Relaxed point defects in KSbP2Se6 (P21)

Each is one defect in a periodic cell, named by the atoms that it adds and removes. Nearby atoms may have rearranged, and its site needn't be the most stable one. Unless it was free, the lattice is the bulk crystal's, which may come from another functional.

P in place of one Se atom (K6P13Sb6Se35, charge +1), loosely relaxed in r2SCAN+rVV10:
60
Lattice="6.8861 7.9629 0.0232 6.655 0 10.0353 7.1172 -7.9629 -9.9889" pbc="T T T"
Se 9.446 -4.917 -9.74
P 9.141 -4.1 -7.803
Se 6.695 -6.549 -7.323
Se 10.956 -3.316 -6.756
P 8.397 -5.656 -6.311
P 10.034 -7.124 -5.74
Sb 12.202 -5.648 -5.3
Se 12.835 -0.848 -5.103
Sb 9.132 -2.216 -4.872
Sb 11.692 1.567 -4.785
Se 7.801 -4.493 -4.505
Se 16.56 0.592 -3.382
Se 4.103 -3.241 -3.216
P 5.581 -1.62 -3.209
Se 10.887 -3.347 -3.091
P 12.506 -1.811 -3.101
Se 9.939 0.526 -2.981
Se 13.086 -6.168 -2.401
Se 14.336 -2.581 -2.268
Se 7.46 -2.286 -2.318
P 18.577 0.16 -2.28
Se 6.284 1.639 -2.279
Se 13.189 1.467 -2.164
P 4.801 0.062 -1.925
P 11.739 -0.123 -1.822
Se 18.183 -0.522 -0.295
Se 9.127 3.334 -0.156
K 5.44 4.148 -0.2
K 1.154 -0.013 -0.095
Se 9.151 -4.755 -0.027
Se 4.513 -0.682 0.048
K 12.453 3.908 -0.012
Se 11.447 -0.885 0.143
K 8.209 -0.036 0.066
K 12.457 -4.205 0.193
K 14.944 -0.162 0.156
P 8.889 4.115 1.8
P 8.935 -4.023 1.949
Se 7.366 5.623 2.196
Se 7.457 -2.456 2.327
Se 6.293 1.777 2.276
Se 14.345 -2.507 2.44
Se 13.187 1.569 2.472
Se 10.703 4.782 2.912
Se 10.748 -3.403 3.089
Se 9.725 0.792 3.103
P 8.264 2.406 3.124
Se 16.618 0.676 3.253
P 15.068 2.264 3.28
Se 5.868 -0.51 4.575
Sb 8.972 5.762 4.719
Sb 8.96 -2.312 4.84
Se 12.57 -0.694 4.808
Sb 11.522 1.74 5.208
Se 8.021 3.271 5.18
Se 14.824 3.204 5.307
Se 10.847 4.847 6.54
P 12.37 6.461 6.526
Se 9.684 0.723 6.934
Se 14.131 5.698 7.537

P in place of one Se atom (K6P13Sb6Se35, charge +3), loosely relaxed in r2SCAN+rVV10:
60
Lattice="6.8861 7.9629 0.0232 6.655 0 10.0353 7.1172 -7.9629 -9.9889" pbc="T T T"
Se 6.742 -6.194 -7.919
P 9.564 -3.712 -7.927
P 8.486 -5.486 -6.93
Se 11.199 -3.074 -6.739
Se 12.964 -0.535 -5.269
Sb 11.71 -6.4 -4.96
Se 8.094 -4.54 -4.941
Sb 11.676 1.838 -4.927
Sb 9.145 -2.022 -4.634
P 5.622 -1.728 -3.335
P 12.577 -1.479 -3.284
Se 4.076 -3.262 -3.242
Se 11.055 -3.108 -3.187
Se 16.703 0.483 -3.061
Se 9.966 0.721 -3.148
Se 7.551 -2.436 -2.437
Se 14.34 -2.353 -2.37
Se 6.499 1.482 -2.414
Se 13.184 1.832 -2.382
P 4.989 -0.026 -2.005
P 11.823 0.185 -1.987
P 18.367 -0.258 -1.866
Se 12.979 -6.744 -1.605
Se 8.969 -4.419 -0.053
K 12.141 -3.888 -0.091
K 14.997 0.447 -0.074
P 16.116 -2.926 -0.015
Se 4.835 -0.728 0.001
Se 11.589 -0.524 0
K 1.569 -0.4 0.036
K 8.278 -0.165 0.087
Se 9.068 3.141 0.068
K 5.634 3.521 0.052
K 12.298 3.916 0.072
Se 17.841 -1.286 0.192
Se 14.557 -2.286 1.614
P 8.807 -3.861 1.988
P 8.854 3.847 2.056
Se 7.321 -2.323 2.438
Se 7.395 5.427 2.422
Se 13.156 1.604 2.462
Se 6.234 1.406 2.604
Se 10.651 -3.193 3.062
Se 2.837 0.809 3.131
Se 16.602 0.832 3.151
Se 10.686 4.446 3.171
Se 9.712 0.63 3.275
P 15.022 2.361 3.272
P 8.136 2.165 3.39
Se 12.667 -0.835 4.694
Sb 8.877 -2.21 4.844
Se 5.618 -0.881 4.92
Sb 8.925 5.501 4.944
Sb 11.578 1.649 5.134
Se 14.761 3.269 5.3
Se 7.809 3.09 5.392
Se 10.66 4.479 6.924
P 12.2 6.06 6.944
Se 9.807 0.651 7.007
Se 14.039 5.384 7.808

P in place of one Se atom (K6P13Sb6Se35, charge +5), loosely relaxed in r2SCAN+rVV10:
60
Lattice="6.8861 7.9629 0.0232 6.655 0 10.0353 7.1172 -7.9629 -9.9889" pbc="T T T"
P 9.155 -3.794 -8.126
Se 6.59 -6.331 -7.734
Se 10.914 -2.996 -7.018
P 8.044 -5.202 -6.759
Sb 9.035 -1.496 -5.671
Se 12.881 -0.458 -5.27
Se 8.094 -4.597 -4.733
Sb 12.304 -5.213 -4.591
Sb 11.796 2.029 -4.472
P 12.675 -1.506 -3.35
Se 3.974 -3.294 -3.17
Se 11.18 -3.165 -3.241
P 5.64 -1.808 -3.161
Se 16.77 0.76 -3.166
Se 9.972 0.725 -3.037
Se 14.632 -2.182 -2.606
Se 13.24 -6.389 -2.344
Se 7.444 -2.59 -2.319
Se 6.349 1.498 -2.317
Se 13.182 1.675 -2.178
P 18.619 -0.005 -1.99
P 4.874 -0.087 -1.897
P 11.768 -0.012 -1.906
Se 9.125 -4.662 -0.103
K 12.408 -4.052 -0.095
Se 16.012 -4.621 -0.013
Se 11.535 -0.832 0.02
Se 18.409 -0.586 0.028
K 1.422 -0.125 0.027
K 15.144 0.076 -0.004
Se 8.978 3.442 0.022
K 5.558 3.91 -0.02
Se 4.641 -0.727 0.107
K 8.213 -0.134 0.074
K 12.297 3.927 0.094
P 8.863 -4.034 1.901
P 8.84 3.941 2.067
Se 14.299 -2.161 2.18
Se 7.375 -2.486 2.321
Se 13.131 1.449 2.41
Se 6.154 1.563 2.42
Se 7.433 5.59 2.682
Se 10.697 -3.368 2.999
Se 9.653 0.66 3.174
Se 16.674 0.767 3.168
P 8.068 2.132 3.173
P 14.962 2.233 3.218
Se 10.697 4.434 3.208
Sb 8.941 -2.36 4.749
Se 5.333 -0.762 4.702
P 3.21 0.002 4.708
Se 12.543 -0.879 4.812
Sb 8.964 5.536 4.934
Se 14.746 3.152 5.244
Sb 11.603 1.593 5.288
Se 7.911 3.011 5.345
P 12.191 6.198 6.79
Se 10.652 4.643 6.931
Se 9.747 0.558 6.962
Se 14.095 5.632 7.541

P in place of one Se atom (K6P13Sb6Se35, charge -1), relaxed in r2SCAN+rVV10:
60
Lattice="6.8861 7.9629 0.0232 6.655 0 10.0353 7.1172 -7.9629 -9.9889" pbc="T T T"
P 9.195 -4.012 -8.044
Se 6.512 -6.322 -7.538
Se 11.011 -3.336 -6.933
P 8.426 -5.684 -6.755
Se 12.818 -0.69 -5.176
Sb 9.176 -2.429 -5.067
Sb 11.76 1.761 -4.795
Sb 11.05 -5.954 -4.731
P 8.53 -4.939 -4.724
Se 4.045 -3.14 -3.278
P 5.616 -1.603 -3.277
P 12.533 -1.614 -3.155
Se 10.941 -3.155 -3.038
Se 10.001 0.754 -2.982
Se 16.773 0.526 -2.832
Se 7.467 -2.359 -2.439
Se 14.362 -2.395 -2.307
Se 6.381 1.626 -2.275
Se 13.303 1.626 -2.217
Se 13.195 -6.356 -2.086
P 4.887 0.076 -1.965
P 11.806 0.088 -1.861
P 18.707 -0.028 -1.83
Se 9.165 -4.656 -0.004
Se 16.102 -4.687 -0.007
Se 4.594 -0.689 0.002
K 1.291 -0.043 0.02
K 8.244 -0.021 0.013
Se 9.24 3.3 0
K 5.633 3.915 0
K 12.479 3.995 -0.04
K 12.437 -4.015 0.083
Se 18.372 -0.842 0.127
Se 11.528 -0.675 0.11
K 15.124 -0.072 0.175
P 8.901 -3.873 1.958
P 8.929 4.025 1.978
Se 7.396 -2.324 2.282
Se 6.355 1.55 2.332
Se 7.461 5.595 2.305
Se 14.333 -2.487 2.41
Se 13.208 1.648 2.413
Se 10.671 -3.178 3.093
Se 10.748 4.65 3.119
Se 2.843 0.673 3.185
Se 9.727 0.783 3.234
P 8.131 2.328 3.227
Se 16.593 0.836 3.325
P 15.043 2.405 3.28
Se 5.7 -0.689 4.818
Se 12.618 -0.634 4.77
Sb 8.785 -2.145 4.866
Sb 9.015 5.618 4.962
Sb 11.475 1.773 5.141
Se 7.781 3.254 5.249
Se 14.702 3.354 5.287
P 12.339 6.325 6.778
Se 10.789 4.709 6.854
Se 9.733 0.77 6.968
Se 14.186 5.575 7.668

P in place of one Se atom (K6P13Sb6Se35, charge -3), relaxed in r2SCAN+rVV10:
60
Lattice="6.8861 7.9629 0.0232 6.655 0 10.0353 7.1172 -7.9629 -9.9889" pbc="T T T"
P 9.18 -3.936 -8.029
Se 6.424 -6.168 -7.752
P 8.384 -5.714 -6.934
Se 11 -3.387 -6.834
Se 13.199 -0.318 -5.25
P 8.334 -5.087 -4.859
Sb 9.17 -2.642 -4.787
Sb 11.949 1.937 -4.796
Sb 10.814 -5.806 -4.554
P 12.573 -1.585 -3.45
Se 3.963 -3.058 -3.214
P 5.56 -1.582 -3.236
Se 10.13 0.762 -3.102
Se 16.706 0.305 -2.872
Se 10.441 -3.837 -2.81
Se 7.387 -2.411 -2.387
Se 14.43 -2.364 -2.442
Se 6.425 1.632 -2.239
Se 13.316 1.778 -2.206
Se 13.107 -6.398 -2.114
P 11.962 0.054 -2.04
P 4.892 0.122 -1.94
P 18.654 -0.1 -1.836
K 12.535 -3.89 -0.066
K 8.382 -0.04 -0.069
Se 16.14 -4.562 -0.019
Se 11.64 -0.698 -0.049
Se 4.57 -0.641 0.022
Se 9.251 3.284 0.029
K 12.435 4.023 0.048
Se 9.206 -4.57 0.054
Se 18.359 -0.896 0.134
K 1.24 -0.001 0.052
K 5.626 3.876 0.079
K 15.147 -0.027 0.152
P 8.939 -3.861 2.04
P 8.934 4.017 2.015
Se 7.421 -2.293 2.288
Se 6.404 1.447 2.294
Se 7.423 5.536 2.319
Se 14.349 -2.393 2.366
Se 13.249 1.655 2.444
Se 2.745 0.66 2.958
Se 10.745 4.62 3.142
Se 10.675 -3.1 3.167
P 8.134 2.292 3.219
Se 9.766 0.769 3.254
P 15.079 2.417 3.341
Se 16.653 0.904 3.358
Sb 8.655 -2.059 4.847
Se 12.652 -0.638 4.816
Se 5.778 -0.797 4.858
Sb 11.521 1.783 5.116
Sb 8.967 5.603 5.131
Se 7.757 3.193 5.243
Se 14.691 3.393 5.33
P 12.358 6.261 6.812
Se 10.812 4.632 6.891
Se 9.754 0.851 6.989
Se 14.18 5.542 7.76

P in place of one Se atom (K6P13Sb6Se35, charge +2, atomic moments summing to 0.5 μB), loosely relaxed in r2SCAN+rVV10:
60
Lattice="6.8861 7.9629 0.0232 6.655 0 10.0353 7.1172 -7.9629 -9.9889" pbc="T T T"
P 9.632 -4.363 -8.149
Se 6.573 -6.319 -7.751
P 8.374 -5.629 -6.809
Se 9.825 -7.342 -6.642
Se 11.058 -3.568 -6.645
Se 12.771 -0.627 -5.266
Sb 11.695 -6.323 -5.042
Sb 9.246 -2.313 -4.881
Sb 11.604 1.795 -4.894
Se 7.933 -4.617 -4.847
P 5.655 -1.698 -3.324
Se 4.078 -3.23 -3.243
P 12.502 -1.535 -3.247
Se 11.015 -3.19 -3.127
Se 9.918 0.71 -3.097
Se 16.76 0.61 -2.998
Se 7.535 -2.432 -2.47
Se 6.464 1.531 -2.392
Se 13.174 1.737 -2.368
Se 14.332 -2.32 -2.333
P 4.971 0 -2.005
P 11.753 0.144 -1.957
P 18.52 -0.048 -1.905
Se 13.154 -6.551 -1.721
P 16.425 -2.68 -0.39
Se 9.031 -4.467 -0.04
K 12.218 -3.888 0.037
Se 4.786 -0.683 0.007
Se 11.545 -0.57 0.036
K 8.254 -0.136 0.039
K 14.935 0.375 0.002
K 5.646 3.612 0.043
K 12.373 3.989 0.012
Se 18.006 -1.082 0.135
K 1.541 -0.294 0.1
Se 9.107 3.209 0.095
Se 14.944 -2.593 1.477
P 8.814 -3.84 1.979
P 8.85 3.916 2.082
Se 7.341 -2.295 2.402
Se 13.107 1.684 2.448
Se 7.365 5.474 2.439
Se 6.244 1.437 2.549
Se 10.65 -3.202 3.08
Se 16.517 0.827 3.188
Se 10.656 4.542 3.218
Se 9.678 0.677 3.265
P 14.979 2.406 3.271
P 8.115 2.223 3.39
Se 12.628 -0.77 4.702
Sb 8.906 -2.205 4.89
Se 5.705 -0.815 4.894
Sb 8.861 5.567 4.989
Sb 11.542 1.667 5.127
Se 14.72 3.321 5.299
Se 7.789 3.133 5.406
Se 10.718 4.624 6.918
P 12.263 6.207 6.912
Se 9.785 0.648 6.98
Se 14.087 5.492 7.795

P in place of one Se atom (K6P13Sb6Se35, charge -2, atomic moments summing to 0.6 μB), loosely relaxed in r2SCAN+rVV10:
60
Lattice="6.8861 7.9629 0.0232 6.655 0 10.0353 7.1172 -7.9629 -9.9889" pbc="T T T"
P 9.176 -3.997 -8.019
Se 6.477 -6.284 -7.634
Se 10.982 -3.357 -6.858
P 8.397 -5.719 -6.811
Se 12.927 -0.568 -5.238
Sb 9.123 -2.487 -4.935
P 8.405 -4.987 -4.76
Sb 11.805 1.795 -4.793
Sb 10.915 -5.762 -4.626
Se 3.99 -3.081 -3.269
P 12.623 -1.72 -3.293
P 5.565 -1.573 -3.266
Se 10.053 0.653 -3.05
Se 10.651 -3.427 -2.939
Se 16.767 0.491 -2.818
Se 7.421 -2.353 -2.435
Se 14.483 -2.382 -2.328
Se 6.41 1.643 -2.26
Se 13.281 1.594 -2.215
Se 13.208 -6.366 -2.083
P 11.868 -0.052 -1.954
P 4.889 0.118 -1.949
P 18.715 -0.033 -1.837
K 12.467 3.991 -0.06
Se 9.19 -4.657 0.004
Se 16.131 -4.655 0.013
K 12.485 -4.002 0.037
Se 11.574 -0.765 0.043
Se 4.601 -0.655 0.017
K 8.33 0.001 -0.022
Se 9.249 3.315 0.009
K 5.634 3.913 0.037
Se 18.386 -0.856 0.121
K 1.291 -0.026 0.069
K 15.144 -0.07 0.182
P 8.924 -3.875 1.965
P 8.941 4.034 1.995
Se 7.411 -2.312 2.232
Se 6.386 1.527 2.31
Se 7.451 5.579 2.325
Se 14.315 -2.471 2.385
Se 13.215 1.659 2.403
Se 10.665 -3.146 3.104
Se 10.75 4.665 3.132
Se 2.825 0.682 3.164
P 8.138 2.329 3.226
Se 9.748 0.793 3.254
Se 16.592 0.852 3.334
P 15.045 2.416 3.285
Sb 8.675 -2.082 4.821
Se 5.775 -0.738 4.822
Se 12.617 -0.611 4.787
Sb 9.004 5.633 5.022
Sb 11.493 1.806 5.149
Se 7.777 3.249 5.252
Se 14.687 3.386 5.283
P 12.366 6.317 6.784
Se 10.816 4.699 6.872
Se 9.74 0.844 6.994
Se 14.203 5.579 7.699

Se in place of one K atom (K5P12Sb6Se37, charge +1), loosely relaxed in r2SCAN+rVV10:
60
Lattice="6.8861 7.9629 0.0232 6.655 0 10.0353 7.1172 -7.9629 -9.9889" pbc="T T T"
P 9.069 -4.01 -8.127
Se 6.201 -6.219 -7.595
Se 10.889 -3.473 -6.958
P 8.135 -5.65 -6.887
Sb 9.134 -2.364 -5.185
Se 12.795 -0.659 -5.247
Se 8.14 -4.851 -4.798
Sb 11.625 1.753 -4.816
Sb 12.008 -6.067 -4.375
P 5.668 -1.641 -3.275
Se 11.018 -3.25 -3.199
Se 4.082 -3.174 -3.226
P 12.545 -1.628 -3.249
Se 9.934 0.604 -3.028
Se 16.884 0.771 -2.953
Se 7.527 -2.413 -2.463
Se 14.422 -2.353 -2.382
Se 6.442 1.636 -2.383
Se 13.203 1.611 -2.239
Se 13.273 -6.437 -2.094
P 4.98 0.067 -1.964
P 11.762 0.02 -1.907
P 18.602 -0.073 -1.781
K 5.491 3.861 -0.092
Se 15.958 -4.787 -0.043
Se 9.151 -4.647 0
K 12.41 -3.951 -0.017
Se 4.814 -0.633 0.017
K 8.233 -0.034 0.01
Se 9.219 3.35 -0.001
K 12.496 4.01 -0.012
Se 11.508 -0.743 0.063
K 15.027 0.027 0.109
Se 18.264 -0.808 0.155
Se 8.472 7.334 1.207
P 8.879 -3.907 1.974
P 8.955 3.99 1.992
Se 14.321 -2.381 2.326
Se 7.419 -2.323 2.321
Se 7.261 5.59 2.255
Se 6.308 1.622 2.354
Se 13.138 1.666 2.429
Se 2.54 0.584 2.94
Se 10.693 -3.263 3.102
Se 10.682 4.742 3.113
Se 9.707 0.791 3.227
P 8.135 2.317 3.229
Se 16.498 0.773 3.312
P 14.984 2.383 3.29
Se 12.597 -0.703 4.741
Se 5.672 -0.625 4.836
Sb 8.951 -2.212 4.868
Sb 11.536 1.718 5.185
Sb 9.021 5.696 5.161
Se 7.822 3.295 5.254
Se 14.735 3.345 5.307
Se 10.828 4.702 6.845
P 12.372 6.331 6.847
Se 9.794 0.719 6.997
Se 14.183 5.655 7.763

Se in place of one K atom (K5P12Sb6Se37, charge +3), loosely relaxed in r2SCAN+rVV10:
60
Lattice="6.8861 7.9629 0.0232 6.655 0 10.0353 7.1172 -7.9629 -9.9889" pbc="T T T"
P 9.151 -3.962 -8.166
Se 6.68 -6.653 -7.934
Se 10.921 -3.3 -6.988
P 8.355 -5.658 -6.917
Sb 9.096 -2.308 -5.246
Se 12.807 -0.748 -5.215
Se 8.095 -4.891 -4.876
Sb 11.593 1.654 -4.673
Sb 12.017 -5.956 -4.368
Se 4.023 -3.293 -3.153
Se 10.957 -3.271 -3.197
P 5.535 -1.697 -3.153
P 12.533 -1.697 -3.22
Se 9.913 0.541 -2.988
Se 16.898 0.829 -2.963
Se 7.422 -2.394 -2.367
Se 14.417 -2.399 -2.357
Se 13.175 1.541 -2.239
Se 13.274 -6.321 -2.068
Se 6.265 1.508 -2.076
P 4.681 0.059 -1.956
P 11.751 -0.065 -1.857
P 18.638 0.017 -1.796
Se 16.064 -4.81 -0.064
Se 9.302 3.309 -0.058
K 5.585 4.018 -0.116
Se 9.09 -4.746 0.029
K 12.287 -4.02 0.065
Se 4.238 -0.805 0.093
Se 11.499 -0.789 0.114
K 8.253 -0.075 0.115
K 15.04 -0.023 0.129
K 12.523 3.889 0.052
Se 18.323 -0.72 0.16
Se 1.775 -0.1 0.957
P 9.053 4.126 1.867
P 8.862 -4.021 2.011
Se 7.523 5.844 1.966
Se 14.268 -2.463 2.304
Se 6.302 1.758 2.297
Se 7.416 -2.427 2.389
Se 13.099 1.573 2.524
Se 2.899 0.754 2.884
Se 10.703 -3.42 3.116
Se 10.743 4.829 3.093
Se 9.618 0.905 3.229
P 8.103 2.511 3.151
Se 16.517 0.664 3.339
P 14.983 2.268 3.357
Se 12.466 -0.756 4.843
Se 5.744 -0.51 4.841
Sb 8.954 -2.363 4.908
Sb 11.467 1.686 5.099
Se 7.771 3.461 5.175
Sb 9.055 5.809 5.168
Se 14.724 3.205 5.38
Se 10.859 4.791 6.802
P 12.407 6.422 6.82
Se 9.605 0.714 6.923
Se 14.214 5.694 7.719

Se in place of one K atom (K5P12Sb6Se37, charge -1), loosely relaxed in r2SCAN+rVV10:
60
Lattice="6.8861 7.9629 0.0232 6.655 0 10.0353 7.1172 -7.9629 -9.9889" pbc="T T T"
P 9.151 -3.803 -8.006
Se 6.494 -6.301 -7.517
P 8.356 -5.529 -6.75
Se 10.951 -3.273 -6.795
Se 12.838 -0.683 -5.194
Sb 11.688 -6.248 -5.123
Sb 9.188 -2.253 -4.976
Sb 11.71 1.747 -4.908
Se 8.107 -4.691 -4.681
Se 4.059 -3.23 -3.215
P 5.576 -1.619 -3.189
P 12.541 -1.607 -3.172
Se 11.026 -3.215 -3.121
Se 9.954 0.695 -3.022
Se 17.076 0.891 -2.892
Se 14.402 -2.343 -2.355
Se 7.423 -2.372 -2.319
Se 6.27 1.593 -2.224
Se 13.238 1.645 -2.214
P 4.771 0.03 -1.855
P 11.767 0.078 -1.898
P 18.708 -0.128 -1.79
Se 13.55 -6.631 -1.738
Se 1.338 0.19 -0.478
Se 9.265 -4.676 -0.033
K 15.088 -0.033 0.007
Se 9.122 3.234 -0.025
K 12.393 3.94 0.03
K 5.623 3.951 -0.012
Se 16.102 -4.46 0.066
K 12.543 -3.967 0.07
Se 18.206 -0.964 0.087
Se 4.512 -0.746 0.102
Se 11.485 -0.694 0.073
K 8.202 -0.066 0.056
P 8.932 -3.966 1.943
P 8.864 4.024 1.932
Se 7.501 5.691 2.208
Se 7.421 -2.425 2.274
Se 13.256 1.52 2.31
Se 6.253 1.595 2.38
Se 14.324 -2.267 2.453
Se 10.715 -3.309 3.103
Se 2.774 0.804 3.133
Se 10.692 4.61 3.069
Se 16.645 0.739 3.236
P 15.048 2.283 3.209
Se 9.641 0.788 3.284
P 8.111 2.351 3.262
Se 5.679 -0.718 4.757
Se 12.569 -0.678 4.842
Sb 8.895 5.691 4.768
Sb 8.908 -2.311 4.918
Se 14.709 3.231 5.231
Sb 11.45 1.714 5.334
Se 7.742 3.319 5.257
Se 10.643 4.707 6.756
P 12.248 6.225 6.768
Se 9.613 0.724 7.059
Se 14.108 5.424 7.507

Se in place of one K atom (K5P12Sb6Se37, charge -3), loosely relaxed in r2SCAN+rVV10:
60
Lattice="6.8861 7.9629 0.0232 6.655 0 10.0353 7.1172 -7.9629 -9.9889" pbc="T T T"
P 9.086 -3.922 -8.067
Se 6.408 -6.304 -7.541
Se 10.896 -3.278 -6.936
P 8.356 -5.645 -6.79
Se 12.79 -0.661 -5.198
Sb 9.127 -2.251 -5.116
Sb 11.722 1.809 -4.995
Sb 11.634 -6.311 -4.766
Se 8.098 -4.692 -4.752
Se 4.192 -3.117 -3.159
Se 10.914 -3.14 -3.179
P 12.464 -1.566 -3.174
P 5.712 -1.495 -3.231
Se 16.768 0.454 -3.106
Se 9.965 0.816 -2.987
Se 13.1 -6.545 -2.359
Se 7.554 -2.298 -2.401
Se 14.289 -2.37 -2.339
Se 6.361 1.744 -2.26
Se 13.275 1.656 -2.178
P 18.617 -0.308 -2.073
P 11.759 0.136 -1.89
P 4.971 0.103 -1.818
Se 1.804 -0.704 -0.569
Se 18.256 -0.92 -0.062
Se 16.026 -4.678 0.016
K 12.476 -4.123 -0.047
Se 9.238 3.216 0.037
K 5.601 3.963 -0.003
Se 9.208 -4.613 0.061
Se 4.985 -0.662 0.148
Se 11.531 -0.704 0.071
K 8.341 -0.01 0.068
K 15.102 0 0.058
K 12.484 4.009 0.07
P 8.951 -3.827 2.04
P 8.835 3.999 1.985
Se 6.296 1.554 2.235
Se 14.262 -2.354 2.32
Se 7.464 -2.287 2.32
Se 7.381 5.566 2.252
Se 13.248 1.637 2.378
Se 2.728 0.756 3.101
Se 10.644 4.617 3.129
Se 10.755 -3.272 3.172
P 8.064 2.282 3.221
Se 16.551 0.828 3.297
P 15.009 2.447 3.292
Se 9.661 0.792 3.382
Se 5.581 -0.719 4.66
Se 12.613 -0.495 4.854
Sb 8.879 5.579 4.955
Sb 8.945 -2.137 5.213
Se 7.626 3.189 5.212
Se 14.724 3.364 5.335
Sb 11.358 1.966 5.477
P 12.351 6.008 6.573
Se 10.363 4.555 6.867
Se 9.661 0.719 7.274
Se 14.403 5.873 7.905

Se in place of one K atom (K5P12Sb6Se37, charge +2, atomic moments summing to 0.7 μB), loosely relaxed in r2SCAN+rVV10:
60
Lattice="6.8861 7.9629 0.0232 6.655 0 10.0353 7.1172 -7.9629 -9.9889" pbc="T T T"
P 9.096 -4.011 -8.131
Se 6.304 -6.318 -7.622
Se 10.916 -3.459 -6.968
P 8.205 -5.655 -6.868
Sb 9.155 -2.382 -5.187
Se 12.798 -0.684 -5.239
Se 8.146 -4.874 -4.785
Sb 11.618 1.72 -4.762
Sb 12.009 -6.043 -4.386
P 5.638 -1.659 -3.264
Se 11.013 -3.266 -3.202
Se 4.059 -3.191 -3.216
P 12.549 -1.651 -3.24
Se 9.93 0.577 -3.015
Se 16.886 0.793 -2.969
Se 7.493 -2.409 -2.436
Se 14.435 -2.358 -2.383
Se 6.41 1.593 -2.294
Se 13.188 1.602 -2.234
Se 13.284 -6.401 -2.126
P 4.893 0.061 -2.004
P 11.767 -0.007 -1.894
P 18.627 -0.028 -1.8
K 5.501 3.903 -0.09
Se 15.973 -4.801 -0.041
Se 9.114 -4.644 0
K 12.374 -3.988 0.001
Se 4.643 -0.624 0.021
K 8.295 -0.074 0.032
Se 9.22 3.352 -0.032
K 12.491 3.992 -0.005
Se 11.531 -0.755 0.081
Se 18.293 -0.758 0.145
K 15.037 0.016 0.129
Se 8.472 7.436 1.179
P 8.862 -3.921 1.98
P 8.997 4.005 1.957
Se 7.335 5.65 2.226
Se 14.309 -2.424 2.342
Se 7.399 -2.339 2.348
Se 6.314 1.644 2.327
Se 13.124 1.647 2.453
Se 2.62 0.603 2.951
Se 10.685 -3.28 3.094
Se 10.707 4.753 3.107
Se 9.68 0.81 3.248
P 8.123 2.365 3.218
Se 16.511 0.769 3.317
P 14.979 2.363 3.304
Se 12.582 -0.703 4.755
Se 5.679 -0.601 4.823
Sb 8.932 -2.242 4.87
Sb 11.52 1.712 5.149
Se 7.787 3.37 5.217
Sb 9.05 5.736 5.163
Se 14.731 3.308 5.329
Se 10.831 4.719 6.841
P 12.368 6.353 6.831
Se 9.733 0.717 6.957
Se 14.188 5.667 7.727

Se in place of one K atom (K5P12Sb6Se37, charge -2, atomic moments summing to 0.6 μB), loosely relaxed in r2SCAN+rVV10:
60
Lattice="6.8861 7.9629 0.0232 6.655 0 10.0353 7.1172 -7.9629 -9.9889" pbc="T T T"
P 9.081 -3.922 -8.052
Se 6.408 -6.299 -7.533
Se 9.829 -7.194 -6.86
Se 10.903 -3.295 -6.924
P 8.324 -5.619 -6.77
Se 12.802 -0.658 -5.201
Sb 9.146 -2.245 -5.121
Sb 11.724 1.784 -4.898
Sb 11.599 -6.291 -4.815
Se 8.084 -4.669 -4.732
Se 10.953 -3.162 -3.203
Se 4.196 -3.125 -3.222
P 12.495 -1.587 -3.179
P 5.712 -1.513 -3.216
Se 16.779 0.553 -3.056
Se 9.964 0.76 -3.002
Se 13.165 -6.526 -2.392
Se 7.553 -2.296 -2.371
Se 14.331 -2.352 -2.338
Se 6.352 1.725 -2.215
Se 13.256 1.651 -2.193
P 18.626 -0.196 -2.017
P 11.765 0.098 -1.886
P 4.935 0.099 -1.834
Se 1.726 -0.819 -0.662
K 12.513 -4.126 -0.073
Se 15.994 -4.707 0.037
Se 9.213 -4.584 0.034
Se 18.307 -0.826 -0.007
K 5.526 3.969 0.046
K 12.467 4.035 0.025
Se 11.524 -0.71 0.077
K 8.278 -0.037 0.108
K 15.122 0.008 0.069
Se 9.241 3.167 0.056
Se 4.851 -0.647 0.151
P 8.943 -3.838 2.015
P 8.861 3.965 1.992
Se 14.279 -2.332 2.328
Se 6.286 1.557 2.341
Se 7.424 5.567 2.264
Se 7.426 -2.321 2.365
Se 13.241 1.667 2.37
Se 10.743 -3.2 3.128
Se 10.664 4.619 3.127
Se 16.58 0.83 3.287
P 8.082 2.296 3.28
P 15.032 2.421 3.272
Se 9.681 0.792 3.392
Se 5.503 -0.749 4.681
Sb 8.857 5.65 4.85
Se 12.655 -0.515 4.854
Sb 8.955 -2.157 5.043
Se 7.664 3.274 5.252
Se 14.798 3.333 5.333
Sb 11.432 1.887 5.431
P 12.225 6.064 6.635
Se 10.435 4.643 6.851
Se 9.68 0.714 7.183
Se 14.391 5.653 7.884
